Relaxed structures from a DFT study of an O vacancy holding one H in amorphous In-Ga-Zn oxide (In:Ga:Zn = 5:1:3)

They can include metastable forms and reference structures, such as a clean host or a free molecule. Learned potentials proposed many of the starting structures, and made any amorphous part.

A periodic cell (Ga8HIn40O95Zn24, charge +1), relaxed in r2SCAN:
168
Lattice="13.0195 0 0 0 13.0195 0 0 0 13.0195" pbc="T T T"
In 12.803 6.311 0.112
O 0.544 8.441 0.227
O 10.775 10.554 0.162
O 5.399 0.495 0.25
In 1.414 1.164 0.312
O 9.431 2.095 0.457
In 11.629 2.628 0.514
O 11.072 7.238 0.566
In 8.916 7.292 0.562
O 6.92 7.997 0.55
In 3.9 12.195 0.641
O 12.353 0.477 0.664
In 7.829 3.675 0.678
O 3.927 5.26 0.655
In 2.649 8.808 0.675
O 2.402 10.837 0.928
In 2.047 4.273 0.962
Ga 6.222 9.671 0.955
O 5.84 3.169 1.091
In 5.19 6.909 1.053
O 0.553 2.811 1.407
In 11.789 9.1 1.415
Zn 9.301 10.735 1.62
Zn 9.104 0.751 1.737
O 4.702 8.921 1.813
O 7.375 10.819 1.792
Zn 5.675 1.104 2.035
O 0.602 5.778 1.987
O 9.64 8.893 2.038
O 2.422 0.646 2.098
O 10.963 3.664 2.304
Zn 12.117 12.665 2.395
O 10.102 12.357 2.55
O 8.822 6.223 2.623
O 12.684 10.8 2.587
O 7.915 3.812 2.728
In 4.714 4.067 2.65
O 2.111 8.591 2.695
Zn 1.596 10.725 2.67
O 4.83 12.369 2.718
O 7.531 0.629 2.77
O 5.591 5.924 2.791
O 2.691 3.623 2.858
Ga 1.621 1.994 3.274
Ga 9.605 4.429 3.315
In 12.536 4.606 3.349
Zn 0.822 7.359 3.319
O 12.036 8.293 3.43
O 0.105 0.793 3.555
O 5.384 2.26 3.582
In 6.571 11.629 3.577
Zn 7.236 5.789 3.658
In 10.046 7.593 3.651
In 3.873 9.122 3.769
Zn 3.295 12.769 3.86
In 7.485 2.219 4.111
O 10.849 5.608 4.219
O 2.685 10.944 4.245
O 0.612 3.244 4.414
Zn 9.596 12.238 4.449
O 5.649 10.024 4.496
In 12.355 10.149 4.6
O 0.795 6.144 4.811
O 2.77 1.363 4.851
O 9.165 3.326 4.853
O 4.159 4.415 4.979
In 2.125 4.559 5.03
O 4.258 7.633 5.186
O 7.784 12.321 5.174
Ga 12.786 0.646 5.299
O 10.435 10.642 5.253
O 10.863 0.592 5.52
In 4.595 2.397 5.532
O 6.919 5.564 5.537
O 9.132 7.882 5.48
O 0.881 9.168 5.499
O 0.062 11.892 5.801
Zn 4.965 5.962 5.899
O 6.656 2.408 5.983
Zn 10.351 2.386 6.055
Zn 10.783 5.761 6.151
Zn 0.474 7.463 6.256
In 5.379 9.019 6.309
In 1.922 10.737 6.404
O 11.473 3.959 6.616
In 7.776 3.99 6.728
Zn 7.946 6.903 6.711
O 0.39 1.604 6.755
O 3.274 12.289 6.805
In 10.15 8.942 6.913
Ga 7.394 12.035 6.972
In 11.044 12.013 6.965
O 1.543 4.328 7.061
O 11.62 7.271 7.058
In 2.334 0.998 7.259
Ga 0.031 3.357 7.297
O 9.188 5.461 7.31
O 3.604 9.614 7.335
O 6.318 10.6 7.401
O 3.891 2.322 7.47
O 6.411 7.694 7.478
O 9.239 2.607 7.637
O 11.646 10.092 7.608
O 4.382 5.499 7.784
O 9.066 11.708 7.754
O 6.469 0.297 7.917
Zn 4.53 11.333 7.957
O 1.23 7.543 8.052
Zn 7.734 1.663 8.404
In 10.373 4.167 8.631
In 2.16 5.634 8.583
O 8.915 8.599 8.563
O 6.815 3.507 8.678
O 1.438 10.678 8.66
O 11.929 12.732 8.684
In 4.686 3.669 8.886
Zn 7.061 9.422 8.925
O 12.263 3.128 9.005
In 2.614 8.848 9.015
In 12.298 7.215 9.107
In 5.427 6.804 9.191
O 1.706 0.75 9.32
In 12.42 10.779 9.365
Zn 5.515 0.408 9.61
O 0.309 5.551 9.644
Ga 8.955 11.828 9.639
O 7.485 6.361 9.727
O 8.608 0.596 9.832
In 12.572 1.256 9.831
O 10.508 6.151 9.833
O 3.265 6.98 9.838
O 5.377 8.812 9.767
O 4.358 11.812 9.812
Ga 9.012 7.324 9.886
O 2.793 4.095 9.962
O 7.614 10.757 10.245
O 4.657 2.011 10.304
O 9.408 3.721 10.443
O 12.205 8.865 10.43
In 2.3 11.839 10.356
O 10.476 11.219 10.533
In 7.349 4.5 10.553
In 2.57 2.113 10.714
O 5.279 5.073 10.655
Zn 0.228 4.175 10.94
H 6.421 0.127 11.031
O 2.529 9.709 11.024
O 0.25 11.462 11.241
Zn 6.124 11.543 11.154
In 9.12 1.831 11.324
O 11.099 1.154 11.42
O 0.574 2.263 11.449
Zn 4.485 9.185 11.368
Zn 10.368 9.499 11.43
Zn 10.206 5.166 11.598
In 3.425 5.678 11.553
O 9.2 8.065 11.568
Zn 0.648 9.504 11.634
O 7.223 2.794 11.81
O 2.668 0.076 12.024
In 11.541 12.251 12.171
O 1.423 5.365 12.26
In 5.138 2.317 12.35
O 11.797 4.446 12.385
O 3.909 7.662 12.506
O 8.524 5.347 12.647
O 5.271 10.565 12.614
O 3.041 2.731 12.731

A periodic cell (Ga8HIn40O95Zn24, charge +1), relaxed in HSE06:
168
Lattice="13.0195 0 0 0 13.0195 0 0 0 13.0195" pbc="T T T"
In 12.807 6.311 0.134
O 0.56 8.448 0.237
O 10.79 10.561 0.163
O 5.375 0.498 0.265
In 1.404 1.176 0.312
O 9.448 2.105 0.449
In 11.633 2.655 0.54
In 8.929 7.299 0.545
O 11.086 7.269 0.521
O 3.929 5.273 0.626
O 6.932 7.994 0.562
O 12.344 0.495 0.658
In 7.833 3.688 0.653
In 2.66 8.801 0.692
In 3.871 12.224 0.666
In 2.06 4.267 0.948
O 2.436 10.82 0.942
In 5.196 6.914 1.036
Ga 6.224 9.664 0.963
O 5.854 3.178 1.064
O 0.558 2.825 1.372
In 11.794 9.108 1.407
Zn 9.308 10.734 1.637
Zn 9.105 0.772 1.753
O 4.717 8.902 1.828
O 7.374 10.802 1.821
Zn 5.691 1.097 2.05
O 0.597 5.776 1.995
O 9.653 8.886 2.03
O 2.415 0.632 2.083
O 10.992 3.665 2.325
Zn 12.131 12.686 2.398
In 4.714 4.074 2.609
O 8.848 6.227 2.626
O 12.686 10.809 2.596
O 10.103 12.366 2.555
O 7.947 3.821 2.692
O 5.602 5.908 2.748
O 2.122 8.587 2.699
Zn 1.598 10.709 2.671
O 4.846 12.377 2.74
O 7.542 0.652 2.798
O 2.717 3.609 2.818
Ga 1.668 1.993 3.292
Ga 9.625 4.44 3.306
Zn 0.82 7.36 3.317
In 12.555 4.609 3.364
O 12.034 8.306 3.414
O 0.123 0.814 3.572
O 5.389 2.306 3.564
Zn 7.239 5.782 3.629
In 10.056 7.595 3.645
In 6.563 11.605 3.594
In 3.878 9.115 3.771
Zn 3.305 12.747 3.881
In 7.472 2.272 4.086
O 10.87 5.614 4.215
O 2.683 10.928 4.252
O 0.665 3.273 4.399
O 5.627 10.026 4.525
Zn 9.598 12.229 4.459
In 12.348 10.157 4.593
O 2.81 1.367 4.834
O 9.165 3.328 4.827
O 0.804 6.158 4.818
O 4.142 4.447 4.989
In 2.129 4.594 5.07
O 4.23 7.647 5.184
O 7.781 12.249 5.181
Ga 12.791 0.633 5.31
O 10.448 10.636 5.268
O 10.873 0.583 5.537
In 4.594 2.44 5.513
O 6.937 5.522 5.503
O 9.159 7.872 5.477
O 0.846 9.185 5.526
O 0.055 11.883 5.804
Zn 4.993 5.994 5.937
O 6.65 2.409 5.957
Zn 10.334 2.385 6.039
Zn 10.775 5.756 6.151
Zn 0.464 7.469 6.268
In 5.349 9.013 6.327
In 1.908 10.737 6.409
O 11.469 3.948 6.606
O 0.426 1.612 6.736
In 7.765 3.981 6.719
Zn 7.941 6.895 6.688
O 3.247 12.283 6.811
In 10.149 8.921 6.924
Ga 7.389 12.005 6.98
In 11.038 12.004 6.976
O 1.514 4.35 7.076
O 11.611 7.266 7.08
In 2.35 1.001 7.276
Ga 0.022 3.35 7.293
O 9.178 5.439 7.304
O 3.887 2.332 7.448
O 6.287 7.532 7.359
O 3.586 9.612 7.36
O 6.319 10.564 7.425
O 9.219 2.607 7.619
O 11.589 10.096 7.653
O 4.33 5.473 7.807
O 9.063 11.736 7.774
O 6.466 0.271 7.918
Zn 4.516 11.326 7.962
O 1.215 7.527 8.068
Zn 7.724 1.651 8.395
O 8.833 8.544 8.507
In 10.358 4.15 8.612
In 2.152 5.629 8.605
O 6.787 3.496 8.658
O 1.422 10.68 8.662
O 11.946 12.733 8.676
In 4.661 3.662 8.886
O 12.235 3.112 8.982
In 2.567 8.843 9.01
Zn 7.078 9.475 8.993
In 12.292 7.199 9.119
In 5.419 6.785 9.176
O 1.716 0.756 9.326
In 12.419 10.786 9.371
Zn 5.496 0.402 9.608
O 0.305 5.548 9.659
O 7.474 6.333 9.718
Ga 8.975 11.867 9.655
In 12.572 1.26 9.823
O 10.496 6.154 9.814
O 3.262 6.995 9.839
O 5.448 8.766 9.787
O 4.345 11.815 9.814
O 8.599 0.622 9.852
Ga 8.99 7.307 9.872
O 2.783 4.094 9.979
O 4.647 2.015 10.31
O 7.646 10.803 10.29
O 9.4 3.728 10.425
O 12.218 8.861 10.418
In 2.297 11.839 10.359
In 7.329 4.473 10.513
O 10.487 11.228 10.536
O 5.269 5.073 10.638
In 2.567 2.113 10.724
H 6.416 0.162 11.041
Zn 0.239 4.184 10.967
O 2.534 9.71 10.995
O 0.251 11.452 11.242
Zn 6.152 11.574 11.214
In 9.147 1.852 11.323
Zn 4.491 9.187 11.348
O 11.098 1.122 11.39
O 0.575 2.265 11.43
Zn 10.382 9.498 11.431
In 3.426 5.692 11.546
O 9.194 8.071 11.54
Zn 10.206 5.168 11.58
Zn 0.657 9.495 11.631
O 7.234 2.804 11.799
O 2.638 0.068 12.036
In 11.556 12.251 12.171
In 5.144 2.305 12.348
O 1.427 5.382 12.277
O 11.792 4.455 12.397
O 3.907 7.678 12.513
O 5.282 10.554 12.623
O 3.049 2.721 12.726
O 8.549 5.356 12.662

A periodic cell (Ga8HIn40O95Zn24, charge +1), relaxed in r2SCAN:
168
Lattice="13.0195 0 0 0 13.0195 0 0 0 13.0195" pbc="T T T"
O 5.474 0.634 0.038
In 12.835 6.298 0.121
O 10.885 10.477 0.119
O 0.553 8.423 0.185
In 1.317 1.154 0.283
In 2.742 8.924 0.341
O 9.486 2.138 0.45
O 12.244 0.533 0.597
O 11.093 7.214 0.587
In 8.952 7.272 0.557
O 6.963 7.969 0.617
In 3.931 12.348 0.604
In 11.564 2.692 0.701
In 7.917 3.641 0.723
O 3.959 5.133 0.778
Ga 6.236 9.622 0.899
O 2.522 10.902 0.883
In 2.038 4.248 1.03
In 5.154 6.904 1.068
O 5.898 3.134 1.158
Zn 8.829 0.383 1.265
In 11.872 9.066 1.411
H 7.389 11.579 1.403
O 0.548 2.781 1.466
Zn 9.522 10.764 1.625
O 4.71 8.98 1.713
Zn 5.759 1.223 1.949
O 2.395 0.658 2.045
O 0.621 5.786 2.012
O 9.665 8.919 2.027
O 7.382 10.764 1.969
O 10.985 3.761 2.422
Zn 12.083 12.711 2.359
O 2.139 8.624 2.51
O 10.098 12.404 2.531
O 8.852 6.257 2.645
Zn 1.615 10.683 2.561
O 12.699 10.836 2.561
O 4.864 12.521 2.635
In 4.729 4.1 2.679
O 7.534 0.6 2.772
O 7.928 3.852 2.778
O 5.583 5.978 2.828
O 2.702 3.602 2.922
Ga 1.571 2.014 3.27
Zn 0.923 7.417 3.303
Ga 9.599 4.494 3.383
O 12.078 8.319 3.437
In 12.548 4.729 3.455
O 0.081 0.8 3.567
O 5.442 2.295 3.619
Zn 7.243 5.873 3.648
In 10.08 7.642 3.65
In 3.846 9.138 3.651
In 6.47 11.773 3.733
Zn 3.231 12.777 3.765
In 7.538 2.201 4.108
O 2.682 10.95 4.179
O 10.835 5.675 4.303
O 0.59 3.28 4.446
O 5.603 10.062 4.435
Zn 9.601 12.293 4.399
In 12.38 10.209 4.587
O 2.762 1.353 4.825
O 0.856 6.201 4.811
O 9.137 3.381 4.926
O 4.177 4.438 5.011
In 2.138 4.562 5.041
O 4.228 7.652 5.113
O 7.802 12.403 5.247
Ga 12.776 0.62 5.321
O 10.431 10.695 5.26
In 4.581 2.398 5.509
O 6.923 5.674 5.54
O 9.153 7.909 5.473
O 0.88 9.174 5.504
O 10.851 0.594 5.554
O 0.087 11.882 5.815
Zn 4.952 6 5.91
O 6.688 2.404 6.039
Zn 10.308 2.362 6.101
Zn 10.798 5.759 6.224
In 5.272 9.06 6.247
Zn 0.589 7.482 6.334
In 1.929 10.714 6.44
O 11.431 3.93 6.652
In 7.792 4.105 6.658
O 0.404 1.609 6.751
Zn 7.97 6.99 6.752
O 3.286 12.278 6.808
In 10.251 8.86 6.899
Ga 7.401 12.049 7.026
In 10.931 12.012 7.004
O 1.502 4.378 7.065
O 11.703 7.236 7.104
In 2.339 0.981 7.258
Ga 0.023 3.35 7.295
O 6.289 10.621 7.304
O 3.884 2.33 7.436
O 9.186 5.487 7.37
O 3.577 9.626 7.353
O 6.361 7.761 7.455
O 11.615 10.112 7.611
O 9.157 2.552 7.679
O 4.432 5.492 7.825
O 6.425 0.238 8.023
Zn 7.391 1.82 7.988
Zn 4.519 11.362 7.989
O 8.993 11.886 7.966
O 1.303 7.563 8.164
O 8.892 8.405 8.435
O 6.773 3.623 8.635
In 2.141 5.603 8.642
O 11.99 12.701 8.613
In 10.349 4.102 8.659
Zn 7.036 9.296 8.667
O 1.49 10.636 8.736
In 4.661 3.61 8.919
O 12.264 3.106 9.005
In 5.367 6.872 9.183
In 12.323 7.182 9.161
In 2.817 8.844 9.219
O 1.731 0.689 9.311
In 12.441 10.782 9.339
O 5.076 8.905 9.632
O 0.307 5.524 9.733
In 12.585 1.212 9.793
Ga 8.681 11.676 9.831
Zn 5.709 0.276 9.851
O 2.78 3.984 9.93
O 10.464 6.099 9.859
O 7.328 6.406 9.858
O 3.317 6.836 9.902
Ga 8.965 7.274 9.899
O 4.43 11.785 9.902
O 7.389 10.453 10.15
O 4.731 1.88 10.316
O 9.37 3.645 10.445
O 12.124 8.875 10.399
In 2.285 11.784 10.416
O 10.314 11.178 10.531
In 7.347 4.48 10.578
O 7.749 0.131 10.656
In 2.609 2.007 10.724
Zn 5.524 10.327 10.837
Zn 0.241 4.101 10.993
O 5.241 4.652 10.991
O 10.907 0.991 11.11
O 2.41 9.699 11.18
O 0.15 11.516 11.227
In 9.016 1.737 11.329
O 0.56 2.182 11.43
Zn 10.388 9.446 11.426
Zn 10.219 5.079 11.613
In 3.437 5.626 11.646
O 9.176 8.043 11.555
Zn 0.505 9.543 11.636
O 7.245 2.797 11.857
O 2.642 0.087 12.017
In 11.393 12.262 12.129
In 5.11 2.689 12.293
O 1.436 5.291 12.297
O 11.81 4.413 12.435
O 3.949 7.508 12.52
Zn 7.075 12.586 12.532
O 3.009 2.727 12.727
O 8.55 5.327 12.659
O 5.725 10.922 12.704

A periodic cell (Ga8HIn40O95Zn24, charge +1), relaxed in HSE06:
168
Lattice="13.0195 0 0 0 13.0195 0 0 0 13.0195" pbc="T T T"
O 5.445 0.622 0.056
In 12.841 6.3 0.14
O 10.899 10.475 0.117
O 0.559 8.427 0.197
In 1.281 1.168 0.266
In 2.749 8.926 0.343
O 9.492 2.163 0.443
O 12.228 0.54 0.59
O 11.105 7.226 0.575
In 8.966 7.269 0.553
O 6.98 7.954 0.639
In 11.556 2.712 0.71
In 7.912 3.649 0.703
In 3.861 12.431 0.668
O 3.953 5.145 0.77
Ga 6.257 9.614 0.905
O 2.569 10.889 0.898
In 2.041 4.239 1.015
O 5.903 3.135 1.134
In 5.16 6.913 1.073
Zn 8.838 0.405 1.291
O 0.542 2.788 1.437
In 11.873 9.069 1.409
H 7.391 11.569 1.437
Zn 9.531 10.766 1.62
O 4.738 8.968 1.724
O 2.386 0.639 2.004
Zn 5.782 1.226 1.954
O 0.621 5.779 2.015
O 9.68 8.917 2.027
O 7.38 10.761 1.998
O 11 3.765 2.433
Zn 12.092 12.72 2.362
O 2.163 8.615 2.51
O 10.105 12.402 2.544
In 4.719 4.101 2.637
Zn 1.62 10.659 2.556
O 12.707 10.839 2.57
O 7.948 3.869 2.749
O 8.87 6.267 2.666
O 4.871 12.545 2.676
O 7.541 0.624 2.804
O 5.581 5.958 2.809
O 2.714 3.58 2.881
Ga 1.602 2.01 3.272
Zn 0.926 7.417 3.297
Ga 9.611 4.512 3.372
O 12.085 8.333 3.426
In 12.557 4.731 3.453
O 0.104 0.808 3.577
O 5.445 2.344 3.605
Zn 7.239 5.874 3.632
In 10.098 7.649 3.649
In 3.861 9.14 3.645
In 6.469 11.769 3.745
Zn 3.237 12.754 3.802
In 7.526 2.252 4.084
O 2.681 10.93 4.181
O 10.859 5.681 4.299
O 0.618 3.301 4.424
Zn 9.607 12.285 4.413
O 5.587 10.076 4.453
In 12.382 10.223 4.585
O 2.786 1.36 4.793
O 0.869 6.215 4.817
O 9.129 3.398 4.907
O 4.138 4.451 5.01
In 2.12 4.577 5.072
O 4.237 7.668 5.107
Ga 12.789 0.617 5.329
O 10.456 10.703 5.275
O 7.802 12.358 5.251
In 4.569 2.427 5.483
O 6.926 5.674 5.533
O 9.202 7.909 5.48
O 0.848 9.193 5.539
O 10.869 0.598 5.574
O 0.094 11.884 5.817
Zn 4.95 6.003 5.9
O 6.675 2.428 6.011
Zn 10.296 2.372 6.084
Zn 10.803 5.756 6.224
In 5.253 9.068 6.253
Zn 0.596 7.488 6.353
In 1.916 10.714 6.456
In 7.789 4.111 6.644
O 0.442 1.624 6.736
O 11.43 3.925 6.653
Zn 7.974 6.998 6.731
O 3.255 12.28 6.814
In 10.269 8.84 6.927
Ga 7.398 12.036 7.031
In 10.928 12.015 7.017
O 1.476 4.399 7.082
O 11.71 7.228 7.131
In 2.348 0.984 7.294
Ga 0.015 3.347 7.306
O 6.275 10.619 7.3
O 3.882 2.336 7.409
O 9.181 5.476 7.36
O 6.354 7.762 7.435
O 3.562 9.626 7.358
O 11.577 10.126 7.646
O 9.131 2.567 7.652
O 4.432 5.492 7.83
Zn 7.359 1.829 7.949
O 6.423 0.232 8.016
Zn 4.504 11.359 7.988
O 8.992 11.904 7.968
O 1.313 7.553 8.189
O 8.886 8.371 8.427
O 6.744 3.622 8.615
In 10.327 4.085 8.647
Zn 7.039 9.291 8.648
O 12.003 12.701 8.614
In 2.134 5.599 8.666
O 1.493 10.635 8.753
In 4.64 3.607 8.911
O 12.232 3.087 8.993
In 5.367 6.871 9.161
In 12.323 7.165 9.175
In 2.821 8.836 9.228
O 1.73 0.689 9.324
In 12.454 10.786 9.341
O 5.068 8.887 9.623
O 0.303 5.516 9.739
Zn 5.701 0.268 9.843
In 12.571 1.214 9.796
O 10.454 6.081 9.847
Ga 8.682 11.685 9.832
O 2.772 3.965 9.911
O 7.312 6.385 9.864
O 3.328 6.822 9.91
Ga 8.954 7.25 9.9
O 4.419 11.776 9.902
O 7.393 10.458 10.114
O 4.72 1.874 10.311
O 9.348 3.629 10.429
O 12.13 8.867 10.384
In 2.285 11.775 10.432
In 7.321 4.45 10.544
O 10.306 11.179 10.539
O 7.753 0.132 10.663
In 2.605 2.004 10.727
Zn 5.541 10.315 10.827
Zn 0.246 4.111 11.018
O 5.228 4.625 10.998
O 10.895 0.972 11.101
O 2.406 9.69 11.178
O 0.14 11.503 11.228
In 9.013 1.729 11.342
O 0.555 2.184 11.414
Zn 10.39 9.441 11.418
O 9.181 8.03 11.546
Zn 10.21 5.059 11.6
Zn 0.502 9.527 11.631
In 3.453 5.637 11.658
O 7.246 2.8 11.848
O 2.602 0.088 12.024
In 11.389 12.255 12.123
In 5.111 2.674 12.283
O 1.445 5.309 12.307
O 11.809 4.424 12.445
O 3.95 7.511 12.54
Zn 7.056 12.555 12.539
O 3.013 2.728 12.711
O 8.571 5.328 12.678
O 5.796 10.89 12.688
